Relaxed crystal structures

Gd2SnS5 (Pbam), relaxed in PBE:
{"group": "Pbam", "cell": {"a": 7.801, "b": 11.421, "c": 3.854}, "sites": [["Gd", "4g", 0.0304, 0.3272, 0], ["Sn", "2b", 0, 0, 0.5], ["S", "2d", 0, 0.5, 0.5], ["S", "4g", 0.1707, 0.0959, 0], ["S", "4h", 0.1751, 0.8047, 0.5]]}

Cs5GdS4 (I222), relaxed in PBE:
{"group": "I222", "cell": {"a": 8.391, "b": 8.329, "c": 13.215}, "sites": [["Gd", "2a", 0, 0, 0], ["Cs", "2b", 0.5, 0, 0], ["Cs", "4i", 0, 0, 0.3236], ["Cs", "4j", 0, 0.5, 0.2005], ["S", "8k", 0.1911, 0.1687, 0.1219]]}

Cs5GdS4 (P21212), relaxed in PBE:
{"group": "P2_12_12", "cell": {"a": 8.376, "b": 12.938, "c": 8.412}, "sites": [["Cs", "2a", 0, 0, 0.2073], ["Cs", "4c", 0.1164, 0.8264, 0.6183], ["Cs", "4c", 0.1632, 0.6331, 0.1222], ["Gd", "2b", 0, 0.5, 0.6804], ["S", "4c", 0.1461, 0.3652, 0.8666], ["S", "4c", 0.2347, 0.5822, 0.5113]]}
